Relaxed structures from a DFT study of Hf(OEt)4 adsorbed on β-Si3N4(0001) with 6.0 NH2 and 6.0 NH per nm²

They can include metastable forms and reference structures, such as a clean host or a free molecule. Learned potentials proposed many of the starting structures, and made any amorphous part.

A slab (C8H65HfN69O4Si45), relaxed in r2SCAN+rVV10 with the first 60 atoms held:
192
Lattice="13.1581 0 0 -6.5791 11.3953 0 0 0 33" pbc="T T F"
H 10.907 0.976 5
H 6.859 1.361 5
H 1.971 1.461 5
H 4.328 4.775 5
H 0.28 5.159 5
H 8.55 5.26 5
H -2.251 8.573 5
H 6.859 8.957 5
H 1.971 9.058 5
H 4.546 1.866 5.36
H -0.657 2.727 5.36
H 9.268 3.005 5.359
H -2.033 5.664 5.36
H 5.922 6.525 5.36
H 2.689 6.803 5.359
H 4.546 9.463 5.36
H -0.657 10.323 5.36
H -3.89 10.602 5.359
N 8.772 0 6.197
Si 10.487 0.212 6.197
Si 7.731 1.379 6.197
Si 1.52 2.207 6.197
N -0.203 2.392 6.197
N 4.609 2.426 6.197
N 8.752 2.779 6.197
N 2.193 3.798 6.197
Si 3.908 4.011 6.197
Si 1.152 5.177 6.197
Si 8.099 6.006 6.197
N -1.97 6.225 6.197
N 6.376 6.191 6.197
N 2.173 6.577 6.197
N -4.386 7.597 6.197
Si -2.672 7.809 6.197
Si 7.731 8.975 6.197
Si 1.52 9.804 6.197
N -0.203 9.989 6.197
N 4.609 10.023 6.197
N -4.406 10.375 6.197
N 4.386 0 7.649
N 10.985 1.02 7.649
N 1.97 1.372 7.649
N 6.782 1.406 7.649
Si 5.059 1.591 7.649
Si -1.152 2.42 7.649
Si 9.251 3.586 7.649
N -2.193 3.799 7.649
N 4.406 4.818 7.649
N 0.203 5.205 7.649
N 8.549 5.171 7.649
Si -1.52 5.389 7.649
Si 5.427 6.218 7.649
Si 2.672 7.384 7.649
N 4.386 7.597 7.649
N -2.173 8.617 7.649
N 1.97 8.969 7.649
N 6.782 9.003 7.649
Si 5.059 9.188 7.649
Si -1.152 10.017 7.649
Si -3.908 11.183 7.649
N 8.772 0 9.127
Si 10.492 0.2 9.102
Si 7.739 1.388 9.101
Si 1.506 2.211 9.095
N -0.22 2.389 9.099
N 4.615 2.414 9.101
N 8.759 2.792 9.096
N 2.191 3.799 9.123
Si 3.91 4.004 9.104
Si 1.158 5.191 9.106
Si 8.083 6.006 9.103
N -1.961 6.208 9.098
N 6.359 6.188 9.097
N 2.181 6.592 9.093
N -4.386 7.596 9.13
Si -2.664 7.793 9.101
Si 7.738 8.985 9.101
Si 1.507 9.804 9.102
N -0.218 9.988 9.095
N 4.619 10.012 9.094
N -4.398 10.387 9.092
N 1.96 1.378 10.546
Si -3.907 11.195 10.548
N 10.98 1.004 10.558
N 6.798 1.406 10.558
Si 5.078 1.585 10.556
Si -1.168 2.404 10.559
Si 9.247 3.604 10.556
N 4.395 4.81 10.556
N 0.222 5.217 10.561
N 8.531 5.175 10.558
Si -1.494 5.385 10.562
Si 5.412 6.206 10.558
Si 2.67 7.401 10.554
N 4.389 7.601 10.646
N -2.17 8.597 10.555
N 1.955 8.976 10.555
N 6.795 9.017 10.553
Si 5.075 9.186 10.555
Si -1.162 9.999 10.554
N -2.192 3.797 10.657
N -2.19 11.392 10.652
N -0.16 2.383 11.943
N 4.582 2.473 11.929
N 8.746 2.731 11.939
N 6.418 6.214 11.941
N -2.017 6.251 11.941
N 2.173 6.531 11.929
N -0.156 10.008 11.937
N 4.568 10.054 11.938
N -4.393 10.309 11.93
Si 10.477 0.227 12.025
Si 7.731 1.361 12.016
Si 1.532 2.233 11.99
Si 3.898 4.039 12.033
Si 1.146 5.175 12.044
Si 8.113 6.006 12.021
Si -2.683 7.82 12.018
Si 7.719 8.953 12.016
Si 1.54 9.797 12.023
N 2.193 3.797 12.164
N 8.771 7.595 12.181
N 2.19 11.39 12.182
H 9.503 2.685 12.621
H -2.438 5.62 12.623
H 2.895 6.521 12.648
H 6.072 6.876 12.634
H 4.17 9.419 12.629
H -3.623 10.222 12.596
H -0.532 10.632 12.645
H -0.542 2.951 12.694
H 4.688 1.95 12.787
H 1.594 0.345 13.274
N 10.88 1.124 13.443
N 1.934 1.298 13.436
N 8.681 5.178 13.433
N -2.25 8.733 13.425
N 6.724 8.905 13.427
N 2.092 8.972 13.433
H 2.946 1.193 13.493
N 6.752 1.337 13.459
N 4.323 4.905 13.454
N 0.254 5.202 13.491
H 6.077 9.673 13.54
H 8.368 4.228 13.57
H 5.296 5.126 13.603
H -0.551 5.794 13.601
H 1.769 8.031 13.605
H -1.266 8.876 13.598
H 11.836 1.324 13.702
H 6.357 2.219 13.758
H 0.287 4.421 14.131
H 7.229 0.909 14.242
H 10.337 0.864 14.255
H 3.891 4.505 14.281
H 8.606 5.719 14.284
H -2.729 8.448 14.268
H 7.256 8.774 14.278
H 2.103 9.521 14.281
H -1.924 3.549 14.958
O -0.069 2.717 15.166
O 3.411 2.558 15.429
Hf 1.592 1.776 15.712
C -1.202 3.318 15.753
H 5.289 3.276 15.801
H 5.303 0.76 15.925
O -5.12 11.227 15.854
H 5.758 9.84 16.06
H -0.913 4.272 16.216
C 4.49 2.717 16.314
H -4.969 9.246 16.321
H 11.018 1.468 16.35
C -5.379 10.178 16.741
C 5.028 1.376 16.784
C 11.306 2.424 16.793
C 6.291 10.017 16.997
H 10.411 2.898 17.203
H 4.188 3.321 17.182
H 4.263 0.84 17.354
H 5.905 1.502 17.424
H 5.89 10.925 17.452
H -1.159 2.221 17.611
O 1.521 2.18 17.599
H 6.098 9.178 17.669
H -4.856 10.349 17.692
C 1.481 2.473 18.961
H 0.591 3.082 19.176
H 2.354 3.081 19.232
H 0.58 0.603 19.544
H 2.348 0.611 19.616
C 1.452 1.208 19.799
H 1.409 1.449 20.863

A slab (C8H65HfN69O4Si45), relaxed in r2SCAN+rVV10 with the first 60 atoms held:
192
Lattice="13.1581 0 0 -6.5791 11.3953 0 0 0 33" pbc="T T F"
H 10.907 0.976 5
H 6.859 1.361 5
H 1.971 1.461 5
H 4.328 4.775 5
H 0.28 5.159 5
H 8.55 5.26 5
H -2.251 8.573 5
H 6.859 8.957 5
H 1.971 9.058 5
H 4.546 1.866 5.36
H -0.657 2.727 5.36
H 9.268 3.005 5.359
H -2.033 5.664 5.36
H 5.922 6.525 5.36
H 2.689 6.803 5.359
H 4.546 9.463 5.36
H -0.657 10.323 5.36
H -3.89 10.602 5.359
N 8.772 0 6.197
Si 10.487 0.212 6.197
Si 7.731 1.379 6.197
Si 1.52 2.207 6.197
N -0.203 2.392 6.197
N 4.609 2.426 6.197
N 8.752 2.779 6.197
N 2.193 3.798 6.197
Si 3.908 4.011 6.197
Si 1.152 5.177 6.197
Si 8.099 6.006 6.197
N -1.97 6.225 6.197
N 6.376 6.191 6.197
N 2.173 6.577 6.197
N -4.386 7.597 6.197
Si -2.672 7.809 6.197
Si 7.731 8.975 6.197
Si 1.52 9.804 6.197
N -0.203 9.989 6.197
N 4.609 10.023 6.197
N -4.406 10.375 6.197
N 4.386 0 7.649
N 10.985 1.02 7.649
N 1.97 1.372 7.649
N 6.782 1.406 7.649
Si 5.059 1.591 7.649
Si -1.152 2.42 7.649
Si 9.251 3.586 7.649
N -2.193 3.799 7.649
N 4.406 4.818 7.649
N 0.203 5.205 7.649
N 8.549 5.171 7.649
Si -1.52 5.389 7.649
Si 5.427 6.218 7.649
Si 2.672 7.384 7.649
N 4.386 7.597 7.649
N -2.173 8.617 7.649
N 1.97 8.969 7.649
N 6.782 9.003 7.649
Si 5.059 9.188 7.649
Si -1.152 10.017 7.649
Si -3.908 11.183 7.649
N 8.773 0 9.127
Si 10.492 0.2 9.102
Si 7.74 1.388 9.102
Si 1.507 2.211 9.094
N -0.22 2.388 9.099
N 4.614 2.414 9.1
N 8.759 2.792 9.096
N 2.19 3.799 9.121
Si 3.91 4.004 9.102
Si 1.158 5.191 9.105
Si 8.084 6.006 9.103
N -1.962 6.207 9.098
N 6.359 6.19 9.096
N 2.18 6.592 9.094
N -4.386 7.596 9.13
Si -2.665 7.793 9.101
Si 7.737 8.985 9.102
Si 1.508 9.805 9.102
N -0.218 9.987 9.095
N 4.618 10.012 9.094
N -4.398 10.387 9.092
N 1.964 1.379 10.545
Si -3.906 11.195 10.549
N 10.98 1.003 10.559
N 6.799 1.405 10.558
Si 5.079 1.585 10.554
Si -1.165 2.402 10.561
Si 9.247 3.604 10.557
N 4.394 4.814 10.551
N 0.22 5.216 10.56
N 8.531 5.175 10.558
Si -1.495 5.383 10.562
Si 5.412 6.208 10.558
Si 2.668 7.401 10.556
N 4.387 7.601 10.647
N -2.17 8.597 10.555
N 1.954 8.976 10.555
N 6.794 9.018 10.556
Si 5.074 9.186 10.556
Si -1.162 9.999 10.554
N -2.189 11.392 10.65
N -2.191 3.795 10.66
N -0.154 2.379 11.944
N 4.585 2.475 11.926
N 8.745 2.731 11.941
N -2.017 6.249 11.941
N 6.417 6.213 11.942
N 2.166 6.534 11.932
N -0.157 10.006 11.937
N 4.564 10.052 11.938
N -4.391 10.311 11.932
Si 10.476 0.226 12.027
Si 7.731 1.361 12.017
Si 1.54 2.236 11.988
Si 3.902 4.04 12.026
Si 1.145 5.173 12.04
Si 8.112 6.008 12.021
Si -2.683 7.819 12.017
Si 7.718 8.956 12.02
Si 1.538 9.796 12.024
N 2.197 3.802 12.153
N 8.77 7.596 12.179
N 2.188 11.389 12.183
H 9.504 2.681 12.621
H -2.444 5.619 12.62
H 2.889 6.524 12.649
H 6.073 6.876 12.636
H 4.169 9.417 12.629
H -3.623 10.225 12.6
H -0.541 10.619 12.65
H -0.536 2.95 12.692
H 4.757 1.971 12.785
H 1.659 0.356 13.284
N 10.882 1.125 13.441
N 1.972 1.32 13.435
N 8.684 5.183 13.433
N -2.248 8.724 13.429
N 6.724 8.909 13.431
N 2.088 8.973 13.435
H 2.987 1.239 13.475
N 6.749 1.345 13.46
N 4.32 4.901 13.452
N 0.25 5.175 13.488
H 6.069 9.673 13.533
H 8.38 4.229 13.57
H 5.291 5.12 13.617
H -0.562 5.756 13.607
H 1.764 8.033 13.61
H -1.262 8.851 13.606
H 11.839 1.33 13.691
H 6.402 2.24 13.782
H 0.305 4.398 14.132
H 7.199 0.873 14.234
H 10.347 0.875 14.26
H 3.869 4.506 14.27
H 8.606 5.721 14.284
H -2.727 8.419 14.267
H 7.262 8.816 14.283
H 2.115 9.523 14.281
H -1.885 3.555 14.98
O -0.073 2.631 15.188
O 3.322 2.683 15.572
Hf 1.603 1.712 15.727
O -4.914 11.133 15.717
C -1.23 3.181 15.781
H -2.386 10.317 15.801
H 5.196 3.406 15.948
H -4.594 9.159 16.14
H -0.357 5.103 16.241
H 11.37 2.391 16.304
C 4.265 3.181 16.49
H 3.534 5.215 16.462
C -4.393 10.154 16.569
C -0.9 4.302 16.749
C -2.896 10.327 16.767
H 4.512 2.412 17.236
C 3.763 4.432 17.189
H -1.815 4.722 17.174
H -2.688 11.284 17.253
H -2.483 9.531 17.393
H -4.905 10.185 17.543
O 1.429 1.883 17.644
H -0.278 3.93 17.565
H 2.851 4.208 17.746
H 4.512 4.816 17.885
C 1.311 1.975 19.029
H 1.213 3.031 19.319
H 0.391 1.47 19.352
H 3.426 1.878 19.438
H 2.607 0.309 19.475
C 2.509 1.365 19.734
H 2.402 1.447 20.818

A slab (C8H65HfN69O4Si45), relaxed in r2SCAN+rVV10 with the first 60 atoms held:
192
Lattice="13.1581 0 0 -6.5791 11.3953 0 0 0 33" pbc="T T F"
H 10.907 0.976 5
H 6.859 1.361 5
H 1.971 1.461 5
H 4.328 4.775 5
H 0.28 5.159 5
H 8.55 5.26 5
H -2.251 8.573 5
H 6.859 8.957 5
H 1.971 9.058 5
H 4.546 1.866 5.36
H -0.657 2.727 5.36
H 9.268 3.005 5.359
H -2.033 5.664 5.36
H 5.922 6.525 5.36
H 2.689 6.803 5.359
H 4.546 9.463 5.36
H -0.657 10.323 5.36
H -3.89 10.602 5.359
N 8.772 0 6.197
Si 10.487 0.212 6.197
Si 7.731 1.379 6.197
Si 1.52 2.207 6.197
N -0.203 2.392 6.197
N 4.609 2.426 6.197
N 8.752 2.779 6.197
N 2.193 3.798 6.197
Si 3.908 4.011 6.197
Si 1.152 5.177 6.197
Si 8.099 6.006 6.197
N -1.97 6.225 6.197
N 6.376 6.191 6.197
N 2.173 6.577 6.197
N -4.386 7.597 6.197
Si -2.672 7.809 6.197
Si 7.731 8.975 6.197
Si 1.52 9.804 6.197
N -0.203 9.989 6.197
N 4.609 10.023 6.197
N -4.406 10.375 6.197
N 4.386 0 7.649
N 10.985 1.02 7.649
N 1.97 1.372 7.649
N 6.782 1.406 7.649
Si 5.059 1.591 7.649
Si -1.152 2.42 7.649
Si 9.251 3.586 7.649
N -2.193 3.799 7.649
N 4.406 4.818 7.649
N 0.203 5.205 7.649
N 8.549 5.171 7.649
Si -1.52 5.389 7.649
Si 5.427 6.218 7.649
Si 2.672 7.384 7.649
N 4.386 7.597 7.649
N -2.173 8.617 7.649
N 1.97 8.969 7.649
N 6.782 9.003 7.649
Si 5.059 9.188 7.649
Si -1.152 10.017 7.649
Si -3.908 11.183 7.649
N 8.773 -0.001 9.127
Si 10.494 0.2 9.103
Si 7.741 1.389 9.101
Si 1.506 2.211 9.094
N -0.219 2.388 9.099
N 4.615 2.413 9.101
N 8.76 2.792 9.095
N 2.191 3.799 9.119
Si 3.91 4.002 9.101
Si 1.159 5.191 9.101
Si 8.085 6.006 9.103
N -1.964 6.209 9.095
N 6.359 6.19 9.096
N 2.18 6.592 9.096
N -4.386 7.596 9.129
Si -2.665 7.795 9.101
Si 7.737 8.985 9.102
Si 1.507 9.805 9.102
N -0.219 9.988 9.095
N 4.618 10.01 9.096
N -4.399 10.388 9.093
N 1.965 1.379 10.545
N 10.986 1.002 10.559
N 6.8 1.409 10.558
Si 5.081 1.585 10.556
Si -1.162 2.401 10.564
Si 9.251 3.604 10.555
N 4.397 4.81 10.551
N 0.216 5.217 10.551
N 8.534 5.176 10.557
Si -1.501 5.384 10.557
Si 5.414 6.206 10.558
Si 2.665 7.4 10.56
N -2.171 8.598 10.555
N 1.953 8.975 10.557
N 6.794 9.014 10.556
Si 5.074 9.184 10.558
Si -1.162 10 10.556
Si -3.909 11.195 10.551
N -2.188 3.795 10.653
N 4.385 7.598 10.653
N -2.19 11.393 10.655
N 4.587 2.474 11.932
N 8.754 2.733 11.938
N 6.417 6.202 11.942
N -2.011 6.253 11.937
N 2.16 6.533 11.943
N -0.156 10.012 11.938
N 4.572 10.055 11.941
N -4.402 10.318 11.934
Si 10.482 0.229 12.029
Si 7.736 1.366 12.015
Si 1.538 2.239 11.982
N -0.155 2.387 11.952
Si 3.901 4.038 12.022
Si 1.134 5.167 12.022
Si 8.114 6.003 12.023
Si -2.685 7.819 12.017
Si 7.719 8.957 12.02
Si 1.541 9.804 12.022
N 2.197 3.807 12.137
N 8.768 7.595 12.18
N 2.193 11.394 12.178
H 9.511 2.69 12.621
H -2.403 5.62 12.633
H 2.906 6.496 12.636
H 6.066 6.858 12.639
H 4.182 9.422 12.638
H -3.642 10.244 12.611
H -0.525 10.655 12.635
H -0.507 3.037 12.656
H 4.67 1.94 12.787
H 2.947 1.043 13.407
N 10.889 1.124 13.445
N 0.153 5.054 13.427
N 8.682 5.18 13.432
N -2.249 8.728 13.421
N 6.729 8.9 13.436
N 2.093 8.98 13.435
H 1.441 0.486 13.451
N 6.761 1.333 13.453
N 1.979 1.354 13.456
N 4.301 4.898 13.454
H 8.382 4.228 13.58
H -0.502 5.793 13.629
H 1.771 8.035 13.588
H -1.266 8.894 13.582
H 6.089 9.667 13.591
H 11.855 1.246 13.722
H 5.266 5.097 13.669
H 6.329 2.196 13.753
H 7.226 0.901 14.239
H 10.332 0.864 14.248
H 0.652 4.728 14.248
H 3.76 4.611 14.262
H 8.64 5.721 14.285
H -2.716 8.448 14.272
H 7.239 8.684 14.282
H 2.071 9.525 14.286
H -0.969 10.686 15.161
O 3.774 1.176 15.482
O 2.054 3.981 15.534
O 0.173 1.191 15.555
Hf 1.983 2.025 15.716
H 11.241 2.847 15.652
H 2.08 6.012 15.753
H 5.67 1.599 16.133
H 11.55 0.398 16.174
C -1.258 10.871 16.197
C 4.842 0.908 16.351
C 2.151 5.11 16.376
C 12.284 1.154 16.491
H 4.308 5.138 16.479
H -2.057 10.173 16.454
C 11.609 2.51 16.623
H -0.402 10.673 16.848
H -0.834 3.251 16.991
H 1.299 5.126 17.07
C 3.452 5.117 17.156
H 10.77 2.47 17.323
H 4.545 1.091 17.395
H 12.663 0.833 17.473
O 2.007 1.932 17.64
H 3.523 4.221 17.776
H 3.508 5.995 17.804
C 1.994 1.705 19.017
H 1.658 0.679 19.218
H 3.017 1.789 19.409
H 0.064 2.604 19.361
H 1.426 3.718 19.541
C 1.089 2.696 19.726
H 1.092 2.519 20.803

A slab (C8H65HfN69O4Si45), relaxed in r2SCAN+rVV10 with the first 60 atoms held:
192
Lattice="13.1581 0 0 -6.5791 11.3953 0 0 0 33" pbc="T T F"
H 10.907 0.976 5
H 6.859 1.361 5
H 1.971 1.461 5
H 4.328 4.775 5
H 0.28 5.159 5
H 8.55 5.26 5
H -2.251 8.573 5
H 6.859 8.957 5
H 1.971 9.058 5
H 4.546 1.866 5.36
H -0.657 2.727 5.36
H 9.268 3.005 5.359
H -2.033 5.664 5.36
H 5.922 6.525 5.36
H 2.689 6.803 5.359
H 4.546 9.463 5.36
H -0.657 10.323 5.36
H -3.89 10.602 5.359
N 8.772 0 6.197
Si 10.487 0.212 6.197
Si 7.731 1.379 6.197
Si 1.52 2.207 6.197
N -0.203 2.392 6.197
N 4.609 2.426 6.197
N 8.752 2.779 6.197
N 2.193 3.798 6.197
Si 3.908 4.011 6.197
Si 1.152 5.177 6.197
Si 8.099 6.006 6.197
N -1.97 6.225 6.197
N 6.376 6.191 6.197
N 2.173 6.577 6.197
N -4.386 7.597 6.197
Si -2.672 7.809 6.197
Si 7.731 8.975 6.197
Si 1.52 9.804 6.197
N -0.203 9.989 6.197
N 4.609 10.023 6.197
N -4.406 10.375 6.197
N 4.386 0 7.649
N 10.985 1.02 7.649
N 1.97 1.372 7.649
N 6.782 1.406 7.649
Si 5.059 1.591 7.649
Si -1.152 2.42 7.649
Si 9.251 3.586 7.649
N -2.193 3.799 7.649
N 4.406 4.818 7.649
N 0.203 5.205 7.649
N 8.549 5.171 7.649
Si -1.52 5.389 7.649
Si 5.427 6.218 7.649
Si 2.672 7.384 7.649
N 4.386 7.597 7.649
N -2.173 8.617 7.649
N 1.97 8.969 7.649
N 6.782 9.003 7.649
Si 5.059 9.188 7.649
Si -1.152 10.017 7.649
Si -3.908 11.183 7.649
N 8.773 -0.001 9.127
Si 10.493 0.2 9.103
Si 7.741 1.388 9.101
Si 1.506 2.211 9.093
N -0.219 2.389 9.098
N 4.615 2.413 9.101
N 8.76 2.792 9.095
N 2.192 3.799 9.119
Si 3.911 4.002 9.102
Si 1.159 5.191 9.101
Si 8.084 6.006 9.103
N -1.963 6.21 9.095
N 6.359 6.19 9.097
N 2.181 6.592 9.096
N -4.386 7.596 9.129
Si -2.665 7.795 9.102
Si 7.737 8.984 9.102
Si 1.507 9.805 9.102
N -0.219 9.988 9.096
N 4.618 10.01 9.096
N -4.399 10.387 9.092
N 1.962 1.378 10.544
N 10.985 1.003 10.557
N 6.799 1.409 10.556
Si 5.08 1.584 10.556
Si -1.165 2.403 10.561
Si 9.249 3.605 10.555
N 4.399 4.808 10.555
N 0.217 5.216 10.551
N 8.533 5.176 10.557
Si -1.5 5.386 10.558
Si 5.414 6.206 10.56
Si 2.666 7.4 10.56
N -2.17 8.598 10.556
N 1.954 8.975 10.557
N 6.795 9.013 10.556
Si 5.075 9.185 10.559
Si -1.161 9.999 10.557
Si -3.909 11.194 10.55
N -2.19 3.797 10.652
N 4.386 7.599 10.655
N -2.19 11.392 10.654
N -0.159 2.391 11.949
N 4.585 2.47 11.933
N 8.752 2.733 11.937
N 6.418 6.204 11.944
N -2.006 6.254 11.94
N 2.161 6.532 11.943
N -0.155 10.011 11.94
N 4.575 10.058 11.942
N -4.4 10.315 11.932
Si 10.482 0.232 12.028
Si 7.735 1.365 12.014
Si 1.532 2.238 11.979
Si 3.901 4.035 12.026
Si 1.136 5.165 12.021
Si 8.115 6.003 12.024
Si -2.682 7.819 12.02
Si 7.722 8.954 12.019
Si 1.542 9.804 12.022
N 2.197 3.803 12.137
N 8.771 7.593 12.181
N 2.194 11.394 12.177
H 9.508 2.69 12.62
H -2.397 5.621 12.636
H 2.907 6.494 12.636
H 6.068 6.861 12.64
H 4.178 9.425 12.636
H -3.641 10.244 12.611
H -0.522 10.653 12.638
H -0.512 3.04 12.652
H 4.644 1.925 12.783
H 1.424 0.465 13.413
H 2.924 1.032 13.416
N 10.882 1.131 13.444
N 1.952 1.339 13.446
N 6.757 1.327 13.449
N 0.16 5.051 13.429
N 8.682 5.179 13.433
N -2.251 8.731 13.425
N 6.731 8.901 13.433
N 2.101 8.981 13.433
N 4.302 4.891 13.461
H 8.38 4.227 13.58
H -0.488 5.792 13.646
H 1.783 8.036 13.592
H -1.27 8.908 13.59
H 6.087 9.666 13.575
H 11.844 1.257 13.73
H 6.308 2.187 13.733
H 5.266 5.101 13.667
H 7.233 0.922 14.244
H 10.317 0.876 14.243
H 0.659 4.701 14.24
H 3.773 4.598 14.275
H 8.635 5.72 14.285
H -2.722 8.451 14.274
H 7.237 8.697 14.284
H 2.094 9.527 14.283
O 3.709 1.037 15.441
O 2.048 3.899 15.548
H 4.979 10.481 15.484
O 0.133 1.138 15.581
Hf 1.947 1.944 15.719
H 2.207 5.926 15.741
H 5.489 0.099 15.766
H 5.822 2.588 15.986
C 4.769 0.73 16.306
H 11.383 1.461 16.25
C 2.061 5.041 16.376
C 12.267 0.856 16.499
H -0.085 5.234 16.49
C 5.325 10.777 16.477
H 6.197 10.168 16.727
C 5.459 1.982 16.819
H 2.917 4.988 17.062
H 4.406 0.139 17.161
C 0.771 5.169 17.165
H 4.534 10.559 17.199
H 4.757 2.591 17.396
H -0.585 1.149 17.514
H 6.307 1.733 17.462
O 2.044 1.807 17.643
H 0.638 4.297 17.809
H 0.787 6.064 17.79
H -4.153 10.656 18.375
C 2.266 1.336 18.938
H -5.777 11.146 18.874
C -4.713 11.273 19.081
H 3.329 1.456 19.193
H 1.696 1.95 19.648
H -4.511 10.913 20.092

A slab (C8H65HfN69O4Si45), relaxed in r2SCAN+rVV10 with the first 60 atoms held:
192
Lattice="13.1581 0 0 -6.5791 11.3953 0 0 0 33" pbc="T T F"
H 10.907 0.976 5
H 6.859 1.361 5
H 1.971 1.461 5
H 4.328 4.775 5
H 0.28 5.159 5
H 8.55 5.26 5
H -2.251 8.573 5
H 6.859 8.957 5
H 1.971 9.058 5
H 4.546 1.866 5.36
H -0.657 2.727 5.36
H 9.268 3.005 5.359
H -2.033 5.664 5.36
H 5.922 6.525 5.36
H 2.689 6.803 5.359
H 4.546 9.463 5.36
H -0.657 10.323 5.36
H -3.89 10.602 5.359
N 8.772 0 6.197
Si 10.487 0.212 6.197
Si 7.731 1.379 6.197
Si 1.52 2.207 6.197
N -0.203 2.392 6.197
N 4.609 2.426 6.197
N 8.752 2.779 6.197
N 2.193 3.798 6.197
Si 3.908 4.011 6.197
Si 1.152 5.177 6.197
Si 8.099 6.006 6.197
N -1.97 6.225 6.197
N 6.376 6.191 6.197
N 2.173 6.577 6.197
N -4.386 7.597 6.197
Si -2.672 7.809 6.197
Si 7.731 8.975 6.197
Si 1.52 9.804 6.197
N -0.203 9.989 6.197
N 4.609 10.023 6.197
N -4.406 10.375 6.197
N 4.386 0 7.649
N 10.985 1.02 7.649
N 1.97 1.372 7.649
N 6.782 1.406 7.649
Si 5.059 1.591 7.649
Si -1.152 2.42 7.649
Si 9.251 3.586 7.649
N -2.193 3.799 7.649
N 4.406 4.818 7.649
N 0.203 5.205 7.649
N 8.549 5.171 7.649
Si -1.52 5.389 7.649
Si 5.427 6.218 7.649
Si 2.672 7.384 7.649
N 4.386 7.597 7.649
N -2.173 8.617 7.649
N 1.97 8.969 7.649
N 6.782 9.003 7.649
Si 5.059 9.188 7.649
Si -1.152 10.017 7.649
Si -3.908 11.183 7.649
N 8.772 0.001 9.132
Si 10.493 0.201 9.101
Si 7.738 1.391 9.103
Si 1.506 2.208 9.102
N -0.219 2.393 9.095
N 4.617 2.412 9.096
N 8.76 2.793 9.097
N 2.192 3.798 9.131
Si 3.914 3.998 9.102
Si 1.159 5.189 9.103
Si 8.085 6.007 9.101
N -1.962 6.211 9.096
N 6.36 6.189 9.094
N 2.18 6.59 9.094
N -4.386 7.597 9.127
Si -2.665 7.797 9.102
Si 7.739 8.987 9.1
Si 1.505 9.806 9.1
N -0.219 9.99 9.096
N 4.616 10.011 9.094
N -4.398 10.39 9.096
N 10.991 1.004 10.556
N 1.952 1.378 10.557
N 6.795 1.419 10.559
Si 5.075 1.586 10.559
Si -1.163 2.411 10.557
Si 9.245 3.604 10.559
N 4.41 4.801 10.556
N 0.216 5.219 10.558
N 8.53 5.176 10.556
Si -1.503 5.388 10.559
Si 5.415 6.206 10.554
Si 2.668 7.401 10.554
N 4.386 7.596 10.645
N -2.169 8.599 10.556
N 1.954 8.975 10.553
N 6.794 9.018 10.551
Si 5.076 9.183 10.553
Si -1.163 10.002 10.559
Si -3.913 11.199 10.558
N -2.194 3.8 10.654
N -2.193 11.394 10.654
N -0.158 2.425 11.94
N 4.562 2.454 11.94
N 8.75 2.728 11.943
N 6.418 6.216 11.935
N -2.011 6.255 11.941
N 2.175 6.528 11.938
N -0.155 10.007 11.941
N 4.566 10.046 11.936
N -4.413 10.327 11.943
Si 10.479 0.222 12.015
Si 7.724 1.362 12.023
Si 1.538 2.215 12.018
Si 3.898 4.027 12.02
Si 1.145 5.168 12.023
Si 8.113 6.014 12.016
Si -2.682 7.825 12.023
Si 7.721 8.958 12.014
Si 1.54 9.805 12.015
N 8.774 0 12.185
N 2.193 3.803 12.184
N -4.387 7.6 12.164
H 4.149 1.821 12.624
H 9.499 2.691 12.633
H -0.49 3.112 12.616
H -2.425 5.626 12.628
H 2.93 6.487 12.621
H 6.078 6.892 12.617
H 4.153 9.412 12.619
H -3.648 10.274 12.614
H -0.505 10.669 12.633
N 10.938 1.11 13.43
N 6.724 1.294 13.433
N 2.093 1.381 13.427
N 4.339 4.929 13.428
N 0.149 5.095 13.432
N 8.666 5.2 13.431
N -2.264 8.713 13.439
N 6.727 8.862 13.424
N 2.116 8.975 13.42
H 11.925 1.313 13.521
H 1.772 0.432 13.552
H 6.061 2.044 13.566
H 8.33 4.264 13.604
H 5.319 5.133 13.563
H -0.526 5.83 13.586
H 1.787 8.03 13.563
H -1.293 8.886 13.648
H 6.077 9.611 13.611
H 10.574 0.703 14.282
H 7.223 1.086 14.287
H 2.022 1.912 14.284
H 3.905 4.607 14.282
H 0.632 4.858 14.287
H 8.679 5.766 14.27
H -2.81 8.505 14.266
H 7.221 8.566 14.254
H 2.048 9.522 14.266
H 10.752 3.884 14.363
H -4.321 10.227 15.026
H -0.139 10.191 15.236
C 10.869 3.853 15.449
H 9.515 2.192 15.666
H -1.372 3.288 15.662
H 8.768 3.775 15.919
O -2.136 5.167 15.928
H 1.266 8.236 15.984
C 9.671 3.185 16.094
O -3.818 7.844 16.137
C -4.271 10.218 16.116
C 0.252 10.123 16.253
H 1.178 10.704 16.309
H 7.46 8.621 16.378
H -3.248 10.47 16.405
H -4.943 10.991 16.499
O -0.66 7.917 16.565
C 0.51 8.679 16.643
C -4.661 8.856 16.653
Hf -2.252 6.869 16.792
H -0.475 10.578 16.93
H 9.811 3.086 17.172
H 0.903 8.633 17.666
H -4.619 8.854 17.751
O -2.551 6.659 18.67
H 9.219 4.476 19.387
H -2.208 4.116 19.451
C 10.142 4.664 19.939
C -2.71 6.148 19.964
H -1.794 6.338 20.538
H -3.522 6.694 20.459
H 10.024 4.277 20.953

The free adsorbate (C8H20HfO4), relaxed in r2SCAN+rVV10:
33
C8H20HfO4
Hf 0.403 0.509 -0.183
C -1.232 -2.877 -0.858
C 0.124 -2.745 -0.192
O 0.504 -1.404 -0.072
H -1.518 -3.926 -0.95
H -1.993 -2.36 -0.27
H -1.211 -2.432 -1.854
H 0.101 -3.197 0.807
H 0.885 -3.281 -0.772
C -0.535 -0.153 3.473
C -0.201 1.231 2.949
O 0.097 1.201 1.583
H 0.305 -0.832 3.315
H -1.404 -0.558 2.952
H -0.758 -0.118 4.542
H 0.657 1.644 3.493
H -1.046 1.912 3.114
C 3.998 -0.005 -1.603
C 3.306 1.34 -1.487
O 2.042 1.214 -0.904
H 4.119 -0.457 -0.617
H 3.408 -0.686 -2.219
H 4.985 0.106 -2.057
H 3.199 1.795 -2.48
H 3.912 2.024 -0.881
C -3.267 1.584 -0.517
C -2.334 1.454 -1.706
O -1.073 0.988 -1.316
H -3.407 0.613 -0.036
H -2.849 2.274 0.219
H -4.244 1.958 -0.828
H -2.756 0.76 -2.444
H -2.219 2.425 -2.204
